Relaxed structures: amorphous SiO2/HfO2 with an oxide layer of 75% Ca and 25% Ta

Each slab has the added oxide between SiO2 below and HfO2 above. Learned potentials melted, quenched and relaxed it. DFT then relaxed only its middle, for up to 12 steps.

A slab (Ca6Hf24O107Si24Ta2), relaxed in r2SCAN:
163
Lattice="10.5 0 0 0 10.5 0 0 0 29" pbc="T T F"
O 4.016 4.548 5.4
O 1.372 5.433 5.519
O 9.2 5.596 5.472
O 5.059 8.904 5.481
O 6.581 5.103 5.606
O 3.246 7.139 5.58
O 7.426 7.683 5.645
O 7.062 10.428 5.718
O 5.934 2.507 5.764
O 8.515 2.015 5.867
O 2.529 9.743 5.858
O 0.161 3.307 6.04
Si 2.9 5.617 5.987
Si 5.436 4.038 6.071
Si 7.759 6.128 6.054
Si 6.535 8.962 6.147
O 0.315 0.647 6.17
Si 0.003 4.905 6.193
Si 3.629 8.592 6.151
Si 7.073 1.446 6.298
Si 9.963 1.967 6.57
Si 1.467 10.311 6.943
O 2.956 5.472 7.613
O 5.168 4.098 7.687
O 7.894 6.068 7.665
O 0.84 8.974 7.661
O 10.377 5.223 7.792
O 3.792 8.636 7.787
O 6.391 8.9 7.786
O 7.075 1.338 7.916
O 2.117 0.875 8.017
O 5.305 6.587 8.146
O 9.82 1.981 8.19
Si 4.356 5.309 8.411
O 4.625 1.343 8.495
Si 5.158 8.145 8.528
Si 9.157 5.873 8.645
Si 0.125 8.703 9.1
Si 3.184 1.29 9.201
O 9.705 7.337 9.181
Si 6.205 1.553 9.303
O 9.638 9.979 9.347
Si 9.446 1.119 9.505
O 6.463 3.152 9.739
O 8.775 4.854 9.871
O 3.986 5.152 9.933
O 7.947 1.193 10.01
O 3.001 2.709 9.989
O 5.205 8.286 10.122
O 1.177 8.665 10.322
O 2.836 0.258 10.45
O 5.723 0.651 10.569
Si 7.498 4.008 10.598
O 10.214 1.673 10.851
Si 3.219 4.061 10.876
Ca 7.387 9.69 10.873
O 6.64 5.232 11.187
Si 2.022 9.633 11.328
O 1.873 4.587 11.468
Si 4.749 8.132 11.721
O 8.322 3.199 11.777
Ca 10.347 4.619 11.883
O 3.275 8.783 11.943
O 4.417 3.906 12.04
Si 9.148 1.764 12.147
O 4.657 6.598 12.2
Si 5.445 5.183 12.297
Ca 4.569 0.775 12.389
O 5.843 9.024 12.45
O 1.161 10.251 12.526
O 8.366 0.446 12.563
O 10.081 2.246 13.441
O 8.677 7.793 13.573
O 6.237 5.056 13.673
O 9.442 5.17 13.863
Ca 7.31 9.617 14.093
O 2.99 0.677 14.348
O 5.591 0.663 14.335
Hf 1.04 0.533 14.434
Si 9.185 6.656 14.526
O 1.324 4.34 14.795
Hf 9.833 3.583 15.144
Si 4.342 0.436 15.308
O 4.316 4.464 15.269
O 0.012 6.896 15.444
O 7.848 3.473 15.571
Hf 6.363 4.879 15.59
O 0.748 9.593 15.655
Ta 2.679 4.95 15.834
O 8.056 6.31 15.765
O 0.496 1.972 15.888
O 4.342 9.443 15.938
O 2.71 6.816 16.154
O 7.838 9.227 16.196
O 4.203 1.601 16.416
O 5.766 6.774 16.37
Hf 0.819 7.955 16.865
Ta 7.448 7.717 17.087
O 9.915 3.982 17.189
Hf 4.199 7.928 17.247
O 2.557 3.993 17.501
O 5.856 4.005 17.544
Ca 7.873 2.703 17.761
O 2.46 8.899 17.772
Hf 0.68 2.547 17.922
O 9.526 8.272 17.899
O 5.969 8.679 17.96
O 6.278 1.307 18.23
Hf 4.455 2.364 18.167
O 2.254 1.42 18.307
O 1.155 6.412 18.45
O 9.711 1.252 18.454
O 4.188 6.298 18.705
O 7.469 6.464 18.673
Ca 9.565 5.467 19.078
Hf 2.501 5.23 19.24
Hf 6.03 5.16 19.226
Hf 9.515 9.923 19.166
Hf 2.614 10.225 19.289
Hf 5.886 10.208 19.304
O 4.269 0.972 19.594
O 0.883 3.811 19.625
O 4.247 3.869 19.706
O 7.615 3.941 19.692
O 4.214 9.009 19.74
O 0.784 9.361 19.777
O 7.726 9.39 19.769
O 2.492 5.09 21.367
O 5.994 5.092 21.367
O 9.492 5.09 21.366
O 2.491 10.343 21.379
O 5.994 10.342 21.377
O 9.49 10.342 21.382
O 2.492 2.562 21.566
O 5.99 2.563 21.567
O 9.491 2.563 21.568
O 2.492 7.816 21.571
O 5.991 7.815 21.57
O 9.492 7.815 21.572
Hf 0.742 3.677 21.848
Hf 7.74 3.678 21.849
Hf 4.241 3.676 21.851
Hf 0.742 8.93 21.864
Hf 4.242 8.928 21.861
Hf 7.742 8.929 21.862
Hf 2.491 1.093 22.961
Hf 5.991 1.091 22.96
Hf 9.49 1.095 22.962
Hf 2.491 6.338 22.953
Hf 5.991 6.338 22.953
Hf 9.491 6.337 22.953
O 0.741 5.042 23.323
O 4.243 5.042 23.324
O 7.744 5.043 23.323
O 0.743 10.297 23.338
O 4.246 10.294 23.335
O 7.739 10.296 23.338
O 0.742 2.238 23.378
O 4.24 2.236 23.381
O 7.739 2.238 23.379
O 0.742 7.483 23.382
O 4.24 7.482 23.383
O 7.739 7.483 23.382

A slab (Ca6Hf24O107Si24Ta2), relaxed in r2SCAN:
163
Lattice="10.5 0 0 0 10.5 0 0 0 29" pbc="T T F"
O 6.726 3.791 5.306
O 4.233 2.712 5.376
O 1.91 1.123 5.765
O 9.252 4.657 5.802
Si 5.255 3.833 5.991
O 4.84 5.424 5.97
O 0.233 6.815 6.119
O 0.331 9.541 6.141
Si 3.357 1.663 6.292
Si 7.985 3.82 6.334
O 4.16 0.255 6.52
O 8.543 8.26 6.594
O 8.288 2.269 6.652
Si 10.364 5.351 6.757
Si 10.164 8.204 6.754
Si 1.011 0.326 6.867
O 1.026 4.237 6.9
O 6.202 9.382 6.994
O 4.175 7.852 7.126
Si 4.406 6.244 7.335
Si 4.647 9.438 7.373
O 10.489 1.35 7.572
O 2.946 2.609 7.573
O 5.408 3.419 7.587
Si 7.622 9.087 7.647
O 7.623 4.59 7.724
O 3.037 5.492 7.726
Si 8.918 1.454 7.89
Si 2.288 4.052 7.901
O 8.337 10.475 7.984
O 1.908 10.267 8.091
O 9.9 5.67 8.289
O 10.433 8.205 8.368
O 5.475 5.844 8.544
Si 6.268 4.406 8.577
O 4.267 9.809 8.914
O 7.386 8.302 9.033
O 8.599 2.178 9.288
Si 10.288 6.881 9.295
Si 2.861 0.001 9.404
O 1.666 4.031 9.445
O 1.25 6.605 9.928
O 3.625 1.345 9.975
O 6.629 3.753 10.021
O 6.275 1.169 10.069
Si 7.371 2.311 10.369
O 9.154 7.09 10.447
Si 7.97 8.216 10.535
Si 1.964 5.279 10.557
O 1.991 10.132 10.712
Si 4.908 0.886 10.889
O 3.446 5.197 11.021
Ca 10.455 2.87 11.146
O 8.505 9.634 11.061
O 4.901 9.82 11.376
O 6.771 7.86 11.588
O 8.19 2.1 11.717
O 0.931 4.927 11.843
O 10.428 0.672 11.852
Si 1.554 0.467 12.078
O 4.845 1.732 12.25
O 1.898 2.043 12.223
Si 5.862 8.966 12.364
Ca 3.602 3.658 12.637
Ta 8.804 0.133 12.711
O 6.791 10.158 13.089
O 1.838 10.02 13.339
Si 1.061 5.578 13.428
O 0.842 7.2 13.498
O 4.975 8.23 13.481
O 9.674 9.38 13.752
O 6.511 2.88 13.94
O 2.517 5.141 13.968
O 8.917 1.531 14.108
Hf 5.403 1.179 14.154
O 10.42 4.78 14.245
Ta 0.958 8.822 14.662
O 3.741 2.097 14.884
Si 7.722 2.399 14.905
Ca 0.222 2.612 15.032
Si 4.458 8.556 15.008
O 2.854 8.268 15.156
O 4.849 10.078 15.326
O 6.884 1.163 15.599
O 8.533 3.519 15.671
Ca 8.902 5.651 15.669
O 0.665 10.461 15.838
Ca 3.136 5.943 15.958
O 5.194 7.45 15.966
O 0.425 7.663 16.125
Si 3.55 2.938 16.249
O 4.639 4.14 16.209
O 1.983 3.396 16.455
Ca 5.771 0.494 17.461
O 6.992 5.647 17.595
O 4.108 2.212 17.651
O 9.786 2.213 17.697
Hf 0.341 0.32 17.798
O 9.745 5.555 17.782
O 6.881 2.417 17.858
O 1.718 5.74 17.914
O 9.601 9.134 17.929
Hf 5.806 4.023 18.039
O 4.361 5.794 18.034
Hf 5.653 7.303 17.981
O 4.676 9.073 17.997
Hf 0.692 3.84 18.237
Hf 0.602 7.532 18.179
O 1.728 9.396 18.267
O 1.618 1.726 18.558
O 7.378 0.311 19.143
O 7.368 7.629 19.081
Hf 8.355 2.202 19.215
Hf 8.422 5.726 19.263
Hf 3.239 2.228 19.537
Hf 3.371 9.092 19.456
O 2.133 3.956 19.63
O 7.419 4.045 19.566
Hf 3.081 5.737 19.561
Hf 8.49 9.277 19.571
O 2.115 7.455 19.657
O 9.856 0.446 19.812
O 4.656 3.845 19.778
O 9.907 3.889 19.801
O 9.843 7.352 19.828
O 4.136 0.445 19.88
O 4.636 7.405 19.884
O 1.153 2.183 21.46
O 6.403 2.186 21.459
O 1.15 5.674 21.461
O 6.402 5.676 21.461
O 1.149 9.174 21.457
O 6.398 9.179 21.455
O 9.122 9.178 21.648
O 3.875 2.176 21.66
O 9.124 2.177 21.653
O 3.873 5.674 21.66
O 9.123 5.676 21.657
O 3.87 9.172 21.653
Hf 4.984 0.424 21.941
Hf 10.236 0.427 21.939
Hf 4.99 3.926 21.947
Hf 10.239 3.927 21.943
Hf 4.985 7.424 21.943
Hf 10.236 7.426 21.94
Hf 2.401 2.173 23.047
Hf 7.651 2.175 23.043
Hf 2.399 5.671 23.048
Hf 7.651 5.676 23.046
Hf 2.398 9.17 23.044
Hf 7.65 9.176 23.039
O 1.102 0.428 23.413
O 6.354 0.43 23.413
O 1.106 3.926 23.421
O 6.357 3.929 23.422
O 1.102 7.423 23.416
O 6.354 7.431 23.414
O 3.543 0.418 23.466
O 8.795 0.424 23.464
O 3.548 3.922 23.473
O 8.798 3.925 23.467
O 3.544 7.423 23.471
O 8.795 7.429 23.465

A slab (Ca6Hf24O107Si24Ta2), relaxed in r2SCAN:
163
Lattice="10.5 0 0 0 10.5 0 0 0 29" pbc="T T F"
O 2.177 1.953 5.003
O 4.917 3.121 5.265
O 10.025 1.533 5.421
O 7.594 2.522 5.517
O 1.139 9.95 5.523
O 7.888 10.375 5.65
Si 1.027 1.058 5.781
Si 3.613 2.255 5.776
O 4.228 0.771 5.95
O 7.317 7.693 6.047
Si 8.544 1.323 6.066
Si 6.32 3.353 6.102
O 6.665 4.953 6.109
O 0.892 7.412 6.262
O 9.104 5.886 6.383
O 3.289 8.769 6.401
O 0.946 4.78 6.604
Si 1.653 8.799 6.57
Si 7.544 6.204 6.69
Si 7.343 9.203 6.65
Si 0.102 6.146 6.911
Si 4.272 9.977 6.92
O 5.803 9.532 7.042
O 3.107 3.1 7.076
O 1.308 1.248 7.387
O 6.145 2.661 7.58
Si 2.081 4.221 7.611
O 8.712 1.345 7.71
O 8.376 9.32 7.93
O 3.034 5.487 7.967
O 1.35 9.315 8.112
O 3.615 0.023 8.305
O 7.179 6.339 8.268
Si 2.012 0.276 8.498
O 10.498 6.438 8.491
Si 8.544 0.18 8.834
O 1.161 3.989 8.941
O 5.117 4.359 9.01
Si 5.837 2.937 9.167
Si 4.025 5.48 9.263
O 4.847 6.873 9.428
Si 0.2 5.185 9.57
Si 6.473 6.915 9.634
O 7.169 0.377 9.657
O 9.229 4.621 9.848
O 9.758 0.021 9.854
O 1.69 0.961 9.866
O 4.876 1.882 9.957
O 7.109 3.235 10.146
O 6.767 8.373 10.311
O 3.408 5.035 10.706
O 6.922 5.794 10.722
Si 7.949 4.484 10.798
Si 6.915 9.891 10.928
O 0.902 5.489 10.995
Si 1.73 1.4 11.395
Si 9.839 10.082 11.427
Si 4.676 1.36 11.519
O 1.726 2.998 11.515
Si 2.114 4.584 11.621
O 0.034 8.652 11.586
O 5.569 10.436 11.673
O 3.155 0.77 11.891
O 8.248 10.039 11.867
O 0.371 0.747 12.09
O 8.156 4.374 12.369
O 4.893 2.572 12.499
Ca 5.547 4.703 12.473
O 2.5 4.84 13.136
Si 0.148 7.999 13.124
O 9.768 6.636 13.216
O 1.727 7.562 13.293
O 5.051 6.492 13.516
Ca 4.15 8.59 13.498
O 9.98 9.148 14.061
Hf 9.054 5.058 14.209
Ca 0.327 0.769 14.641
O 8.711 2.99 14.622
Ca 3.911 2.762 14.729
O 5.935 4.131 14.742
Hf 2.061 6.076 14.7
O 5.993 1.328 14.812
O 2.156 9.911 14.928
O 6.048 8.448 14.988
O 1.788 2.405 15.057
O 7.706 6.089 15.182
O 0.309 5.126 15.286
O 3.527 7.522 15.344
Ta 7.004 2.686 15.368
Hf 5.572 6.247 15.403
Ca 8.55 8.357 15.734
O 3.621 5.138 15.753
O 0.907 7.483 15.921
Ta 2.376 8.749 16.291
Si 5.686 9.046 16.458
O 4.222 9.684 16.678
O 0.293 0.99 16.873
Hf 1.597 2.55 17
O 6.871 10.001 16.96
O 7.271 2.508 17.219
O 3.621 2.785 17.159
O 5.689 7.575 17.267
O 5.749 4.934 17.389
Hf 0.236 5.93 17.443
O 9.213 4.591 17.58
O 9.225 7.268 17.603
O 1.62 4.396 17.732
Hf 3.679 4.773 17.777
O 2.387 6.849 17.78
O 1.897 9.512 18.016
Hf 7.461 4.328 18.298
O 9.097 9.732 18.324
Ca 3.829 0.478 18.555
Hf 7.489 0.52 18.674
Hf 0.266 0.25 18.777
O 1.882 1.676 18.916
O 9.14 1.695 19.013
O 5.729 1.474 19.055
Hf 5.597 7.541 19.375
Hf 9.054 7.945 19.439
O 4.083 5.918 19.519
O 7.347 6.056 19.527
O 0.359 6.238 19.505
Hf 2.119 7.832 19.484
O 3.984 8.682 19.565
O 7.121 8.848 19.566
O 0.371 8.851 19.863
O 7.38 3.515 20.217
O 3.85 3.473 20.306
O 0.374 3.478 20.501
O 0.338 0.955 20.776
O 3.821 1.016 20.789
O 7.45 0.957 20.775
Hf 5.531 2.327 20.864
Hf 2.118 2.437 20.903
Hf 9.178 2.417 20.945
O 2.111 6.86 21.323
O 5.613 6.859 21.317
O 9.125 6.856 21.321
Hf 0.383 5.322 21.521
Hf 3.883 5.325 21.52
Hf 7.388 5.323 21.519
O 2.132 4.337 22.018
O 5.633 4.339 22.016
O 9.132 4.333 22.027
O 2.116 9.43 21.999
O 5.621 9.432 21.987
O 9.116 9.426 22.002
Hf 0.362 0.029 22.547
Hf 3.863 0.031 22.536
Hf 7.364 0.03 22.548
O 2.122 1.367 22.701
O 5.62 1.367 22.704
O 9.123 1.363 22.72
Hf 2.119 7.762 23.128
Hf 5.62 7.767 23.123
Hf 9.122 7.759 23.129
O 0.373 6.508 23.266
O 3.872 6.512 23.26
O 7.373 6.514 23.257
O 0.368 8.949 23.848
O 3.875 8.953 23.839
O 7.362 8.952 23.848

A slab (Ca6Hf24O107Si24Ta2), relaxed in r2SCAN:
163
Lattice="10.5 0 0 0 10.5 0 0 0 29" pbc="T T F"
O 7.251 0.693 5.346
O 4.544 0.043 5.429
O 0.292 7.362 5.376
O 1.915 9.595 5.501
O 9.718 9.804 5.461
O 3.735 7.748 5.571
O 5.562 2.706 5.819
O 0.119 4.393 5.794
Si 0.486 8.895 5.946
Si 5.759 1.071 5.983
Si 3.477 9.357 5.951
Si 8.717 0.44 6.077
O 9.642 1.796 6.076
O 4.323 5.068 6.076
Si 0.344 5.976 6.273
Si 3.5 6.407 6.533
Si 5.507 4.121 6.691
Si 10.071 3.192 6.788
O 6.832 5.11 6.823
O 1.92 6.02 6.75
O 9.479 6.137 7.202
O 8.28 10.356 7.549
O 5.866 0.78 7.579
O 8.721 3.647 7.553
O 0.529 8.757 7.58
O 3.595 9.379 7.58
Si 8.234 5.179 7.69
O 0.654 3.058 8.004
O 4.152 6.838 7.96
O 6.113 8.684 7.965
O 5.189 3.599 8.199
Si 6.819 10.139 8.232
Si 4.563 8.34 8.384
O 0.574 0.648 8.576
Si 0.458 9.596 8.952
Si 0.706 2.062 9.229
O 7.869 5.781 9.158
Si 5.245 3.408 9.815
O 1.648 8.989 9.834
O 7.071 10.495 9.761
O 2.149 2.245 9.918
O 9.617 9.246 9.867
O 4.412 8.712 9.954
O 10.019 2.561 10.203
O 5.4 1.897 10.373
O 3.882 4.08 10.547
O 6.488 4.143 10.527
Si 7.63 5.273 10.673
Si 6.469 0.803 11.005
Si 2.49 3.346 11.015
O 9.078 4.807 11.215
Ca 1.781 7.308 11.208
O 1.162 4.313 11.253
Si 4.206 9.55 11.336
Si 10.136 3.632 11.402
Si 9.787 9.305 11.502
O 3.156 0.248 11.582
O 10.115 0.399 11.797
O 7.078 6.237 11.838
O 5.628 10.17 11.8
O 7.626 1.523 11.872
O 0.221 8.25 12.229
O 3.708 8.353 12.324
O 8.35 9.183 12.324
O 2.755 2.724 12.466
Si 9.079 1.305 12.647
O 9.799 2.803 12.756
Si 2.948 1.111 12.968
O 2.874 6.157 13.328
Ca 4.363 4.394 13.395
Si 6.922 6.24 13.474
Si 3.867 7.368 13.599
O 4.393 1.319 13.715
O 5.36 6.729 13.677
O 1.769 0.635 13.888
O 8.794 0.659 14.098
O 7.942 7.25 14.146
O 6.837 4.765 14.187
Ta 8.328 9.198 14.243
O 6.522 9.618 14.891
O 3.748 8.285 14.965
O 3.469 3.622 15.221
O 9.719 8.872 15.368
Ca 1.456 9.607 15.532
Hf 4.377 1.972 15.584
O 9.562 4.353 15.617
Ca 1.229 3.784 15.68
O 6.334 2.263 15.928
Hf 7.754 3.907 15.914
Ta 5.321 8.784 16.07
O 3.086 0.63 16.275
O 6.594 7.519 16.459
Ca 9.881 6.557 17.064
O 1.312 7.788 17.409
O 5.224 10.113 17.411
O 1.095 2.565 17.548
O 7.633 5.241 17.453
O 8.097 2.711 17.587
O 1.267 5.169 17.552
O 4.358 7.746 17.633
O 7.904 10.479 17.742
O 4.461 2.216 17.811
O 4.458 5.178 17.825
O 1.062 10.369 17.795
Ca 9.776 1.24 17.911
Hf 6.465 1.399 17.975
Hf 2.55 1.285 18.103
Hf 6.054 6.399 18.107
Hf 2.711 6.524 18.148
O 9.515 8.026 18.767
Hf 0.83 8.954 19.145
Hf 0.943 3.934 19.225
Hf 4.482 3.753 19.317
Hf 8.176 3.975 19.296
O 6.353 8.009 19.291
Hf 4.541 9.159 19.314
Hf 8.055 9.269 19.302
O 6.345 2.802 19.431
O 2.696 2.795 19.546
O 9.791 2.79 19.533
O 3.042 0.057 19.64
O 9.757 5.297 19.626
O 2.72 8.006 19.556
O 6.182 0.074 19.733
O 2.728 5.296 19.763
O 6.305 5.284 19.766
O 9.776 10.363 19.786
O 1.031 4.109 21.387
O 4.531 4.107 21.385
O 8.028 4.11 21.388
O 1.033 9.36 21.384
O 4.53 9.356 21.386
O 8.028 9.36 21.383
O 1.031 1.386 21.58
O 4.53 1.383 21.581
O 8.03 1.386 21.579
O 1.03 6.635 21.579
O 4.53 6.632 21.58
O 8.029 6.634 21.58
Hf 2.78 0.269 21.871
Hf 6.28 0.269 21.871
Hf 9.78 0.272 21.867
Hf 2.779 5.519 21.869
Hf 6.279 5.519 21.871
Hf 9.779 5.52 21.871
Hf 1.032 2.855 22.971
Hf 4.531 2.854 22.969
Hf 8.03 2.854 22.971
Hf 1.031 8.105 22.967
Hf 4.53 8.102 22.97
Hf 8.03 8.105 22.967
O 2.781 4.146 23.342
O 6.278 4.146 23.343
O 9.78 4.148 23.344
O 2.779 9.396 23.343
O 6.281 9.396 23.342
O 9.779 9.398 23.337
O 2.78 1.705 23.398
O 6.281 1.705 23.397
O 9.78 1.707 23.395
O 2.779 6.954 23.394
O 6.28 6.955 23.396
O 9.78 6.958 23.395

A slab (Ca6Hf24O107Si24Ta2), relaxed in r2SCAN:
163
Lattice="10.5 0 0 0 10.5 0 0 0 29" pbc="T T F"
O 6.674 5.241 5.321
O 9.338 4.465 5.462
O 5.724 2.921 5.566
O 8.583 6.984 5.551
O 5.652 0.36 5.695
O 0.932 2.723 5.838
O 3.814 4.537 5.776
O 0.122 8.522 5.793
O 7.84 9.416 5.789
O 5.369 8.294 5.941
O 1.144 0.239 6.036
Si 5.435 4.437 6.02
Si 8.158 5.497 5.951
O 3.397 1.702 6.129
O 3.029 6.829 6.157
Si 9.041 8.372 6.207
Si 5.002 1.686 6.311
Si 0.051 3.935 6.416
Si 6.322 9.556 6.355
Si 1.845 1.586 6.538
O 1.177 5.092 6.638
Si 1.333 9.261 6.64
Si 2.759 5.348 6.739
O 2.973 9.179 6.683
Si 4.019 7.942 6.773
O 5.596 4.886 7.582
O 8.157 5.403 7.578
O 9.838 3.473 7.81
O 8.956 8.503 7.829
O 5.412 1.902 7.857
O 6.14 9.698 7.973
O 1.737 1.59 8.158
O 4.577 7.365 8.21
O 0.969 8.95 8.196
O 3.217 5.222 8.322
Si 8.679 4.283 8.629
Si 4.744 5.787 8.635
Si 9.995 9.21 8.841
O 9.903 0.354 8.891
O 7.448 3.324 9.087
Si 6.165 2.332 9.216
Si 0.752 1.141 9.385
Si 6.383 9.863 9.576
O 6.627 0.956 9.905
O 9.324 5.013 9.924
O 5.568 5.768 10.001
O 5.09 3.092 10.145
O 0.414 2.421 10.316
O 7.554 9.075 10.271
O 4.992 9.448 10.349
O 10.066 8.681 10.369
O 1.36 0.118 10.536
O 1.084 6.287 10.604
O 3.478 7.434 10.924
Si 10.3 5.453 11.099
O 2.722 3.315 11.164
Si 0.476 9.537 11.403
Si 4.294 3.235 11.536
Si 1.242 2.911 11.625
Si 5.683 5.798 11.6
Si 4.558 8.495 11.554
Si 2.115 6.999 11.67
O 1.56 8.508 12.001
O 0.334 4.219 12.05
O 7.146 5.323 12.129
O 5.636 7.355 12.128
O 4.665 4.695 12.193
O 9.52 6.325 12.273
Ca 8.052 9.11 12.354
O 4.65 2.015 12.51
O 10.181 9.977 12.714
O 1.363 1.982 12.937
O 4.251 9.388 12.882
O 2.243 6.266 13.043
Si 8.173 5.98 13.158
Ca 2.128 9.751 13.824
Hf 5.249 0.736 13.896
O 7.783 7.349 13.942
Ca 0.544 5.503 14.147
O 6.795 10.049 14.106
O 8.562 5.056 14.444
O 9.329 1.691 14.611
Hf 0.696 2.046 14.82
O 3.831 0.206 15.139
O 5.91 2.247 15.147
Ca 5.538 8.22 15.089
O 10.089 7.155 15.55
Ca 9.044 10.227 15.604
O 1.107 0.34 15.733
O 0.278 3.808 15.681
O 2.094 8.55 15.688
O 2.635 2.771 15.846
Ca 8.196 3.029 15.915
O 1.973 5.909 15.896
O 6.296 6.132 15.86
Ta 8.064 6.472 15.933
Hf 4.548 2.741 16.474
O 7.8 8.291 16.643
Ta 1.074 7.346 16.726
Hf 2.776 10.122 16.934
Hf 1.768 4.239 17.009
O 4.457 8.854 17.066
O 8.996 1.268 17.275
O 8.61 5.2 17.269
O 3.846 4.514 17.361
O 4.093 1.146 17.558
O 10.107 8.408 17.852
O 5.93 2.977 18.106
O 0.859 5.875 18.146
O 2.152 8.389 18.209
O 0.602 3.307 18.407
O 1.192 0.341 18.59
Hf 7.97 8.477 18.677
Hf 10.014 1.597 18.847
O 6.428 7.241 18.808
Hf 4.749 8.314 18.941
O 6.463 9.974 18.934
Hf 4.906 4.694 19.04
Hf 9.749 4.965 18.98
Hf 5.307 1.132 19.146
Hf 0.657 9.107 19.344
O 3.93 6.506 19.511
O 8.871 3.194 19.59
O 8.964 6.761 19.601
O 9.222 10.09 19.589
O 3.896 10.151 19.596
O 3.92 3.138 19.652
O 5.045 1.407 21.198
O 10.296 1.415 21.203
O 5.039 4.91 21.194
O 10.29 4.924 21.2
O 5.046 8.405 21.201
O 10.298 8.429 21.21
O 2.515 1.413 21.395
O 7.765 1.414 21.399
O 2.51 4.913 21.386
O 7.762 4.919 21.393
O 2.516 8.416 21.398
O 7.768 8.418 21.405
Hf 3.626 3.164 21.675
Hf 8.875 3.168 21.68
Hf 3.63 6.662 21.677
Hf 8.88 6.668 21.689
Hf 3.631 10.164 21.682
Hf 8.884 10.168 21.694
Hf 1.042 1.417 22.788
Hf 6.291 1.411 22.786
Hf 1.042 4.917 22.783
Hf 6.287 4.912 22.782
Hf 1.047 8.418 22.793
Hf 6.293 8.411 22.79
O 2.185 3.167 23.205
O 4.99 3.163 23.152
O 7.433 3.164 23.205
O 10.241 3.175 23.154
O 2.192 6.662 23.204
O 4.995 6.656 23.155
O 7.437 6.661 23.214
O 10.249 6.672 23.163
O 2.191 10.168 23.21
O 4.996 10.16 23.159
O 7.437 10.165 23.216
O 10.247 10.176 23.174

A slab (Ca6Hf24O107Si24Ta2), relaxed in r2SCAN:
163
Lattice="10.5 0 0 0 10.5 0 0 0 29" pbc="T T F"
O 9.456 5.36 5.337
O 4.896 7.964 5.333
O 6.75 5.894 5.359
O 4.37 0.25 5.634
O 0.571 7.324 5.634
O 1.628 4.806 5.72
O 2.514 9.02 5.735
O 4.18 5.397 5.791
Si 5.356 6.507 5.952
O 6.089 2.103 6.1
O 3.513 2.834 6.078
Si 0.357 5.767 6.073
Si 4.083 9.208 6.058
O 0.042 10.028 6.088
Si 8.049 5.33 6.164
Si 1.043 8.726 6.294
Si 3.06 4.377 6.392
Si 4.574 1.642 6.452
O 7.927 3.803 6.673
O 8.487 1.21 6.869
Si 7.349 2.369 7.081
Si 9.803 0.37 7.292
O 8.207 6.273 7.484
O 5.62 6.753 7.535
O 4.476 9.098 7.638
O 0.142 5.611 7.694
O 1.114 8.47 7.886
O 0.369 1.413 7.996
O 2.906 4.525 8.015
O 4.504 1.344 8.056
O 9.441 9.755 8.42
Si 4.758 7.742 8.472
O 6.78 2.412 8.617
Si 9.351 6.058 8.598
O 3.315 7.041 8.639
Si 0.017 8.71 9.044
Si 5.52 1.547 9.331
Si 3.132 5.57 9.252
O 9.688 7.379 9.39
Si 0.562 1.735 9.578
O 8.929 4.929 9.673
O 0.355 3.288 9.893
O 5.515 7.856 9.862
O 6.307 0.378 10.112
O 4.558 5.369 10.085
O 1.944 1.085 10.188
O 9.779 1.081 10.314
O 1.913 5.709 10.276
Ca 6.784 4.103 10.407
O 4.817 2.521 10.455
O 0.349 9.219 10.534
Si 9.723 4.022 10.842
Si 5.373 6.609 10.935
Si 9.977 10.365 11.345
O 6.706 5.971 11.423
O 8.516 3.281 11.554
O 2.647 3.714 11.644
O 3.108 9.519 11.621
Si 6.838 0.006 11.671
Si 2.229 0.396 11.674
Si 1.747 5.082 11.783
O 8.446 9.999 11.766
Si 3.962 2.814 11.896
O 0.136 4.832 11.902
O 4.371 7.181 12.083
O 5.846 9.28 12.059
O 0.716 0.339 12.341
O 3.317 1.385 12.431
Si 4.342 8.783 12.417
O 6.571 1.17 12.701
O 4.928 3.46 12.988
O 2.185 5.964 13.014
Ca 7.354 3.072 13.622
O 4.192 8.945 13.999
Ca 3.89 5.196 14.331
O 7.778 5.071 14.431
Ca 4.939 1.053 14.489
Ca 0.973 7.195 14.472
O 1.284 9.277 14.487
O 9.141 7.702 14.975
O 2.278 4.294 15.35
O 6.142 9.838 15.466
O 6.521 2.247 15.551
O 10.319 5.363 15.663
Ta 8.504 6.122 15.671
Ta 5.107 8.32 15.651
O 3.454 7.173 15.835
Ca 8.397 9.726 15.848
O 3.031 1.063 15.91
O 6.483 7.065 15.859
Hf 1.416 10.364 15.99
O 10.135 0.743 16.102
Si 1.126 4.642 16.352
O 4.713 3.282 17.45
O 0.74 3.426 17.359
Hf 6.571 2.167 17.484
O 1.586 5.724 17.543
O 1.574 8.861 17.462
O 8.44 3.154 17.55
O 8.057 5.74 17.559
O 4.861 8.526 17.552
O 4.988 0.73 17.834
O 8.063 0.656 17.758
Hf 3.321 1.852 17.797
O 8.165 8.454 17.792
Hf 9.887 1.765 17.917
O 1.395 0.979 18.016
O 4.806 6.019 17.969
Hf 3.06 7.134 17.958
Hf 6.615 7.102 18.195
O 2.923 3.309 19.243
O 6.515 3.383 19.232
Hf 4.721 4.429 19.206
Hf 8.362 4.418 19.222
Hf 1.162 4.464 19.294
Hf 4.86 9.796 19.306
Hf 8.064 9.801 19.273
Hf 1.527 9.886 19.253
O 10.013 0.114 19.532
O 3.121 8.543 19.452
O 10.054 3.088 19.56
O 6.419 8.501 19.636
O 3.16 0.578 19.689
O 10.039 5.687 19.716
O 2.932 5.829 19.706
O 6.524 0.521 19.817
O 6.694 5.821 19.757
O 1.295 4.597 21.39
O 4.802 4.598 21.392
O 8.296 4.594 21.393
O 1.295 9.847 21.389
O 4.805 9.847 21.391
O 8.296 9.845 21.394
O 1.294 1.87 21.582
O 4.797 1.872 21.584
O 8.294 1.87 21.59
O 1.297 7.122 21.582
O 4.799 7.122 21.585
O 8.297 7.121 21.587
Hf 3.047 0.758 21.873
Hf 6.546 0.755 21.879
Hf 10.044 0.755 21.876
Hf 3.047 6.008 21.873
Hf 6.548 6.005 21.877
Hf 10.046 6.006 21.875
Hf 1.296 3.342 22.971
Hf 4.797 3.341 22.974
Hf 8.296 3.341 22.977
Hf 1.298 8.592 22.972
Hf 4.8 8.592 22.974
Hf 8.299 8.591 22.976
O 3.046 4.634 23.343
O 10.045 4.634 23.348
O 3.048 9.884 23.342
O 10.047 9.883 23.349
O 3.045 2.194 23.397
O 6.544 2.191 23.404
O 10.047 2.193 23.401
O 6.546 4.632 23.351
O 3.048 7.444 23.399
O 6.548 7.441 23.403
O 10.05 7.443 23.399
O 6.547 9.882 23.352
